Relaxed structures: Fm-3m HfN(100) on Im-3m Ta(100)

1 cell of HfN(100) on 1 of Ta(100), with [01-1] along [001]; the film is strained by +3.2% and +3.2% in the plane and −0.8% along its normal. The learned potential PET-MAD placed the film on the substrate, for up to three pairs of terminations. DFT then relaxed up to 6 Å on each side of the interface, with the rest of the substrate held and the rest of the film rigid, and the same atoms of each slab alone.

The strained slab of Fm-3m HfN(100) alone (6 Hf and 6 N atoms), relaxed in r2SCAN+rVV10:
12
Lattice="3.294 0 0 0 3.294 0 0 0 25.6" pbc="T T F"
N 3.292 0.01 7.2
Hf 1.645 1.657 7.36
N 1.645 1.658 9.43
Hf 3.292 0.011 9.522
N 3.291 0.011 11.744
Hf 1.644 1.658 11.662
Hf 3.291 0.011 13.913
N 1.644 1.658 13.913
Hf 1.645 1.656 16.144
N 0.001 0.01 16.172
Hf 0.001 0.009 18.277
N 1.65 1.656 18.452
